Relaxed surfaces of Ba5Al18PtAu (P4/nmm)

Miller indices refer to the conventional cell with roughly a = 4.5 Å, c = 56.2 Å. A slab's termination, or an adsorbate's site, needn't be the most stable one. Unless it was free, the lattice is the bulk crystal's, which may come from another functional.

A (100) slab with Ba8 beyond the crystal's formula (Al90Au5Ba33Pt5), relaxed in r2SCAN:
133
Lattice="4.5232 0 0 0 56.5609 0 0 0 29.3695" pbc="T T F"
Ba 1.131 31.12 8.008
Ba 1.131 42.505 8.038
Ba 1.131 53.724 8.002
Ba 1.131 8.261 8.102
Ba 3.392 2.897 10.023
Ba 3.392 14.148 9.995
Ba 3.392 25.428 9.989
Al 3.392 29.71 10.04
Ba 3.392 36.767 10.011
Ba 3.392 48.121 10.015
Al 3.392 52.323 10.049
Al 3.392 55.132 10.048
Al 3.392 21.026 10.067
Al 3.392 32.515 10.07
Al 3.392 41.064 10.088
Al 3.392 43.884 10.095
Pt 3.392 7.061 10.198
Al 3.392 9.641 10.184
Al 1.131 11.164 10.227
Al 1.131 17.063 10.198
Au 3.392 18.401 10.249
Al 1.131 22.501 10.227
Al 1.131 28.324 10.2
Al 1.131 56.524 10.223
Al 1.131 5.824 10.336
Al 1.131 33.905 10.275
Al 1.131 39.696 10.32
Al 1.131 45.262 10.353
Al 1.131 50.983 10.395
Al 1.131 1.509 12.378
Al 1.131 4.167 12.413
Al 3.392 5.739 12.421
Al 3.392 11.241 12.418
Al 1.131 12.755 12.362
Al 1.131 15.444 12.374
Al 3.392 16.937 12.429
Ba 1.131 19.755 12.428
Al 3.392 22.559 12.38
Al 1.131 24.092 12.364
Al 1.131 26.782 12.368
Al 3.392 28.289 12.382
Al 3.392 33.959 12.396
Al 1.131 35.559 12.377
Au 1.131 38.172 12.368
Al 3.392 39.569 12.412
Al 3.392 45.33 12.42
Al 1.131 47.01 12.389
Pt 1.131 49.547 12.384
Al 3.392 50.785 12.418
Al 3.392 56.547 12.398
Ba 1.131 8.455 12.483
Ba 1.131 31.103 12.468
Ba 1.131 42.414 12.495
Ba 1.131 53.671 12.476
Al 1.131 0.028 14.685
Ba 3.392 2.878 14.685
Al 1.131 5.747 14.685
Pt 3.392 6.971 14.685
Al 3.392 9.634 14.685
Al 1.131 11.266 14.685
Ba 3.392 14.125 14.685
Al 1.131 16.94 14.685
Au 3.392 18.312 14.685
Al 3.392 21.04 14.685
Al 1.131 22.616 14.685
Ba 3.392 25.433 14.685
Al 1.131 28.226 14.685
Al 3.392 29.728 14.685
Al 3.392 32.508 14.685
Al 1.131 34.013 14.685
Ba 3.392 36.756 14.685
Al 1.131 39.509 14.685
Al 3.392 41.053 14.685
Al 3.392 43.858 14.685
Al 1.131 45.365 14.685
Ba 3.392 48.101 14.685
Al 1.131 50.733 14.685
Al 3.392 52.315 14.685
Al 3.392 55.082 14.685
Al 3.392 5.739 16.949
Ba 1.131 8.455 16.886
Al 3.392 16.937 16.941
Ba 1.131 19.755 16.942
Ba 1.131 31.103 16.901
Ba 1.131 42.414 16.874
Al 3.392 45.33 16.949
Ba 1.131 53.671 16.893
Al 1.131 1.509 16.992
Al 1.131 4.167 16.956
Al 3.392 11.241 16.951
Al 1.131 12.755 17.007
Al 1.131 15.444 16.995
Al 3.392 22.559 16.989
Al 1.131 24.092 17.005
Al 1.131 26.782 17.001
Al 3.392 28.289 16.987
Al 3.392 33.959 16.973
Al 1.131 35.559 16.992
Au 1.131 38.172 17.001
Al 3.392 39.569 16.957
Al 1.131 47.01 16.98
Pt 1.131 49.547 16.985
Al 3.392 50.785 16.952
Al 3.392 56.547 16.971
Al 1.131 5.824 19.034
Al 1.131 39.696 19.049
Al 1.131 45.262 19.017
Al 1.131 50.983 18.975
Al 1.131 11.164 19.142
Au 3.392 18.401 19.12
Al 1.131 22.501 19.142
Al 1.131 33.905 19.095
Al 1.131 56.524 19.147
Pt 3.392 7.061 19.171
Al 3.392 9.641 19.185
Al 1.131 17.063 19.171
Al 1.131 28.324 19.17
Ba 3.392 2.897 19.346
Al 3.392 21.026 19.302
Al 3.392 29.71 19.329
Al 3.392 32.515 19.3
Al 3.392 41.064 19.281
Al 3.392 43.884 19.274
Al 3.392 52.323 19.32
Al 3.392 55.132 19.321
Ba 3.392 14.148 19.374
Ba 3.392 25.428 19.38
Ba 3.392 36.767 19.358
Ba 3.392 48.121 19.354
Ba 1.131 8.261 21.267
Ba 1.131 42.505 21.331
Ba 1.131 31.12 21.361
Ba 1.131 53.724 21.368

A (100) slab with Al34Ba18Pt2 beyond the crystal's formula (Al88Au3Ba33Pt5), relaxed in r2SCAN:
129
Lattice="4.5232 0 0 0 56.5609 0 0 0 29.3695" pbc="T T F"
Ba 1.131 31.174 7.998
Ba 1.131 42.519 8.028
Ba 1.131 53.699 7.994
Ba 1.131 8.209 8.11
Ba 3.392 2.857 10.024
Al 3.392 21.468 10.05
Ba 3.392 25.508 10.05
Al 3.392 29.773 10.031
Ba 3.392 36.808 9.995
Ba 3.392 48.114 10.005
Al 3.392 52.302 10.043
Al 3.392 55.099 10.043
Ba 3.392 13.943 10.112
Al 3.392 32.572 10.062
Al 3.392 41.083 10.081
Al 3.392 43.892 10.09
Pt 3.392 7.013 10.2
Al 3.392 9.601 10.187
Al 1.131 11.132 10.212
Al 1.131 28.388 10.202
Al 1.131 56.493 10.217
Al 1.131 5.776 10.34
Al 1.131 22.68 10.259
Al 1.131 33.961 10.259
Al 1.131 39.719 10.31
Al 1.131 45.268 10.346
Al 1.131 50.965 10.386
Ba 1.131 19.633 12.221
Al 1.131 15.453 12.325
Al 1.131 1.468 12.376
Al 1.131 4.118 12.415
Al 3.392 5.688 12.424
Al 3.392 11.178 12.418
Al 1.131 12.719 12.371
Al 1.131 26.865 12.387
Al 3.392 28.369 12.374
Al 3.392 34.012 12.387
Al 1.131 35.605 12.37
Au 1.131 38.21 12.365
Al 3.392 39.596 12.407
Al 3.392 45.334 12.416
Al 1.131 47.009 12.386
Pt 1.131 49.539 12.383
Al 3.392 50.768 12.413
Al 3.392 56.511 12.394
Ba 1.131 8.402 12.485
Al 3.392 22.632 12.523
Al 1.131 24.172 12.465
Ba 1.131 31.176 12.462
Ba 1.131 42.428 12.492
Ba 1.131 53.649 12.472
Al 3.392 16.778 12.671
Ba 3.392 2.844 14.685
Al 1.131 5.69 14.685
Pt 3.392 6.923 14.685
Al 3.392 9.594 14.685
Al 1.131 11.217 14.685
Ba 3.392 13.951 14.685
Al 1.131 16.863 14.685
Au 3.392 18.359 14.685
Al 3.392 20.965 14.685
Al 1.131 22.593 14.685
Ba 3.392 25.556 14.685
Al 1.131 28.319 14.685
Al 3.392 29.8 14.685
Al 3.392 32.575 14.685
Al 1.131 34.07 14.685
Ba 3.392 36.794 14.685
Al 1.131 39.537 14.685
Al 3.392 41.074 14.685
Al 3.392 43.868 14.685
Al 1.131 45.37 14.685
Ba 3.392 48.095 14.685
Al 1.131 50.719 14.685
Al 3.392 52.294 14.685
Al 3.392 55.05 14.685
Al 1.131 56.553 14.685
Al 3.392 16.778 16.699
Al 3.392 22.632 16.846
Al 3.392 5.688 16.945
Ba 1.131 8.402 16.885
Al 1.131 24.172 16.905
Ba 1.131 31.176 16.907
Ba 1.131 42.428 16.878
Ba 1.131 53.649 16.897
Al 1.131 1.468 16.993
Al 1.131 4.118 16.955
Al 3.392 11.178 16.952
Al 1.131 12.719 16.999
Al 1.131 15.453 17.044
Al 1.131 26.865 16.982
Al 3.392 28.369 16.995
Al 3.392 34.012 16.982
Al 1.131 35.605 16.999
Au 1.131 38.21 17.004
Al 3.392 39.596 16.962
Al 3.392 45.334 16.954
Al 1.131 47.009 16.983
Pt 1.131 49.539 16.986
Al 3.392 50.768 16.956
Al 3.392 56.511 16.976
Ba 1.131 19.633 17.149
Al 1.131 5.776 19.029
Al 1.131 45.268 19.023
Al 1.131 50.965 18.983
Al 1.131 22.68 19.111
Al 1.131 33.961 19.111
Al 1.131 39.719 19.06
Pt 3.392 7.013 19.169
Al 3.392 9.601 19.183
Al 1.131 11.132 19.158
Al 1.131 28.388 19.167
Al 1.131 56.493 19.152
Ba 3.392 2.857 19.346
Ba 3.392 13.943 19.257
Al 3.392 21.468 19.32
Ba 3.392 25.508 19.32
Al 3.392 29.773 19.338
Al 3.392 32.572 19.308
Al 3.392 41.083 19.289
Al 3.392 43.892 19.279
Al 3.392 52.302 19.326
Al 3.392 55.099 19.327
Ba 3.392 36.808 19.374
Ba 3.392 48.114 19.365
Ba 1.131 8.209 21.259
Ba 1.131 42.519 21.341
Ba 1.131 31.174 21.372
Ba 1.131 53.699 21.375

A (100) slab with Al36Ba20Pt2 beyond the crystal's formula (Al90Au3Ba35Pt5), relaxed in r2SCAN:
133
Lattice="4.5232 0 0 0 56.5609 0 0 0 29.3695" pbc="T T F"
Ba 1.131 31.222 7.996
Ba 1.131 42.543 8.017
Ba 1.131 53.684 7.98
Ba 1.131 8.16 8.088
Ba 1.131 19.615 8.402
Al 3.392 21.531 9.941
Ba 3.392 2.809 10.005
Ba 3.392 13.975 10.019
Ba 3.392 25.565 10.045
Al 3.392 29.816 10.038
Ba 3.392 36.84 9.994
Ba 3.392 48.115 9.997
Al 3.392 52.293 10.036
Al 3.392 55.082 10.036
Al 3.392 32.614 10.061
Al 3.392 41.111 10.075
Al 3.392 43.91 10.082
Pt 3.392 6.952 10.176
Al 3.392 9.528 10.18
Al 1.131 11.04 10.232
Al 1.131 28.431 10.191
Al 1.131 56.468 10.206
Al 1.131 5.72 10.315
Al 1.131 22.758 10.28
Al 1.131 33.999 10.263
Al 1.131 39.751 10.305
Al 1.131 45.281 10.34
Al 1.131 16.812 10.396
Al 1.131 50.959 10.38
Al 1.131 1.435 12.374
Al 1.131 4.081 12.402
Al 3.392 5.64 12.403
Al 3.392 11.092 12.437
Al 1.131 12.603 12.392
Al 1.131 15.285 12.447
Al 3.392 16.907 12.401
Ba 1.131 19.779 12.39
Al 3.392 22.704 12.446
Al 1.131 24.244 12.448
Al 1.131 26.918 12.389
Al 3.392 28.422 12.389
Al 3.392 34.053 12.388
Al 1.131 35.645 12.371
Au 1.131 38.246 12.364
Al 3.392 39.626 12.404
Al 3.392 45.345 12.413
Al 1.131 47.015 12.385
Pt 1.131 49.541 12.382
Al 3.392 50.766 12.41
Al 3.392 56.486 12.392
Ba 1.131 8.334 12.476
Ba 1.131 31.218 12.462
Ba 1.131 42.448 12.489
Ba 1.131 53.634 12.469
Ba 3.392 2.796 14.685
Al 1.131 5.644 14.685
Pt 3.392 6.845 14.685
Al 3.392 9.477 14.685
Al 1.131 11.105 14.685
Ba 3.392 13.971 14.685
Al 1.131 16.89 14.685
Au 3.392 18.293 14.685
Al 3.392 21.045 14.685
Al 1.131 22.672 14.685
Ba 3.392 25.585 14.685
Al 1.131 28.365 14.685
Al 3.392 29.859 14.685
Al 3.392 32.616 14.685
Al 1.131 34.111 14.685
Ba 3.392 36.828 14.685
Al 1.131 39.565 14.685
Al 3.392 41.099 14.685
Al 3.392 43.883 14.685
Al 1.131 45.381 14.685
Ba 3.392 48.097 14.685
Al 1.131 50.715 14.685
Al 3.392 52.285 14.685
Al 3.392 55.033 14.685
Al 1.131 56.529 14.685
Ba 1.131 8.334 16.894
Al 3.392 11.092 16.933
Al 1.131 15.285 16.922
Al 3.392 22.704 16.924
Al 1.131 24.244 16.922
Ba 1.131 31.218 16.908
Ba 1.131 42.448 16.88
Ba 1.131 53.634 16.9
Al 1.131 1.435 16.996
Al 1.131 4.081 16.967
Al 3.392 5.64 16.967
Al 1.131 12.603 16.977
Al 3.392 16.907 16.968
Ba 1.131 19.779 16.98
Al 1.131 26.918 16.98
Al 3.392 28.422 16.98
Al 3.392 34.053 16.982
Al 1.131 35.645 16.998
Au 1.131 38.246 17.005
Al 3.392 39.626 16.965
Al 3.392 45.345 16.957
Al 1.131 47.015 16.985
Pt 1.131 49.541 16.988
Al 3.392 50.766 16.959
Al 3.392 56.486 16.978
Al 1.131 16.812 18.973
Al 1.131 45.281 19.03
Al 1.131 50.959 18.989
Al 1.131 5.72 19.054
Al 1.131 11.04 19.137
Al 1.131 22.758 19.089
Al 1.131 33.999 19.106
Al 1.131 39.751 19.064
Pt 3.392 6.952 19.193
Al 3.392 9.528 19.19
Al 1.131 28.431 19.179
Al 1.131 56.468 19.163
Ba 3.392 25.565 19.325
Al 3.392 29.816 19.332
Al 3.392 32.614 19.308
Al 3.392 41.111 19.295
Al 3.392 43.91 19.287
Al 3.392 52.293 19.333
Al 3.392 55.082 19.333
Ba 3.392 2.809 19.365
Ba 3.392 13.975 19.351
Al 3.392 21.531 19.428
Ba 3.392 36.84 19.376
Ba 3.392 48.115 19.372
Ba 1.131 19.615 20.967
Ba 1.131 8.16 21.281
Ba 1.131 31.222 21.373
Ba 1.131 42.543 21.352
Ba 1.131 53.684 21.389

A (100) slab with Al36Au2Ba18 beyond the crystal's formula (Al90Au5Ba33Pt3), relaxed in r2SCAN:
131
Lattice="4.5232 0 0 0 56.5609 0 0 0 29.3695" pbc="T T F"
Ba 1.131 31.157 7.991
Ba 1.131 42.462 8.018
Ba 1.131 53.608 7.989
Ba 1.131 8.328 8.354
Al 3.392 10.22 9.945
Ba 3.392 2.721 10.025
Ba 3.392 14.269 10.038
Al 3.392 21.129 10.048
Ba 3.392 25.503 9.976
Al 3.392 29.756 10.03
Ba 3.392 36.764 9.995
Ba 3.392 48.036 9.993
Al 3.392 52.212 10.035
Al 3.392 55.007 10.043
Al 3.392 32.544 10.059
Al 3.392 41.032 10.075
Al 3.392 43.83 10.082
Al 1.131 17.175 10.205
Au 3.392 18.51 10.246
Al 1.131 22.597 10.207
Al 1.131 28.376 10.189
Al 1.131 11.44 10.311
Al 1.131 33.927 10.262
Al 1.131 39.67 10.305
Al 1.131 45.202 10.338
Al 1.131 56.38 10.251
Al 1.131 5.543 10.375
Al 1.131 50.879 10.377
Al 1.131 1.373 12.393
Al 1.131 4.046 12.442
Ba 1.131 8.458 12.366
Al 1.131 15.582 12.397
Al 3.392 17.07 12.433
Ba 1.131 19.878 12.419
Al 3.392 22.65 12.37
Al 1.131 24.171 12.358
Al 1.131 26.847 12.365
Al 3.392 28.345 12.376
Al 3.392 33.976 12.39
Al 1.131 35.567 12.373
Au 1.131 38.168 12.365
Al 3.392 39.55 12.404
Al 3.392 45.267 12.411
Al 1.131 46.935 12.382
Pt 1.131 49.461 12.38
Al 3.392 50.688 12.408
Al 3.392 56.409 12.407
Al 3.392 5.646 12.514
Al 3.392 11.361 12.472
Al 1.131 12.909 12.471
Ba 1.131 31.14 12.463
Ba 1.131 42.371 12.489
Ba 1.131 53.548 12.476
Ba 3.392 2.722 14.685
Al 1.131 5.723 14.685
Pt 3.392 6.972 14.685
Al 3.392 9.595 14.685
Al 1.131 11.287 14.685
Ba 3.392 14.279 14.685
Al 1.131 17.091 14.685
Au 3.392 18.444 14.685
Al 3.392 21.146 14.685
Al 1.131 22.711 14.685
Ba 3.392 25.507 14.685
Al 1.131 28.28 14.685
Al 3.392 29.773 14.685
Al 3.392 32.535 14.685
Al 1.131 34.031 14.685
Ba 3.392 36.754 14.685
Al 1.131 39.489 14.685
Al 3.392 41.023 14.685
Al 3.392 43.807 14.685
Al 1.131 45.303 14.685
Ba 3.392 48.017 14.685
Al 1.131 50.63 14.685
Al 3.392 52.195 14.685
Al 3.392 54.944 14.685
Al 1.131 56.443 14.685
Al 1.131 4.046 16.928
Al 3.392 5.646 16.856
Al 3.392 11.361 16.898
Al 1.131 12.909 16.898
Al 3.392 17.07 16.937
Ba 1.131 31.14 16.906
Ba 1.131 42.371 16.881
Ba 1.131 53.548 16.893
Al 1.131 1.373 16.976
Ba 1.131 8.458 17.004
Al 1.131 15.582 16.972
Ba 1.131 19.878 16.951
Al 3.392 22.65 17
Al 1.131 24.171 17.011
Al 1.131 26.847 17.005
Al 3.392 28.345 16.993
Al 3.392 33.976 16.98
Al 1.131 35.567 16.996
Au 1.131 38.168 17.004
Al 3.392 39.55 16.965
Al 3.392 45.267 16.958
Al 1.131 46.935 16.987
Pt 1.131 49.461 16.99
Al 3.392 50.688 16.961
Al 3.392 56.409 16.962
Al 1.131 5.543 18.995
Al 1.131 45.202 19.031
Al 1.131 50.879 18.992
Al 1.131 11.44 19.058
Au 3.392 18.51 19.123
Al 1.131 33.927 19.107
Al 1.131 39.67 19.064
Al 1.131 56.38 19.119
Al 1.131 17.175 19.164
Al 1.131 22.597 19.162
Al 1.131 28.376 19.181
Ba 3.392 2.721 19.344
Ba 3.392 14.269 19.332
Al 3.392 21.129 19.322
Al 3.392 29.756 19.339
Al 3.392 32.544 19.31
Al 3.392 41.032 19.295
Al 3.392 43.83 19.288
Al 3.392 52.212 19.335
Al 3.392 55.007 19.327
Al 3.392 10.22 19.424
Ba 3.392 25.503 19.394
Ba 3.392 36.764 19.375
Ba 3.392 48.036 19.376
Ba 1.131 8.328 21.015
Ba 1.131 31.157 21.378
Ba 1.131 42.462 21.352
Ba 1.131 53.608 21.381
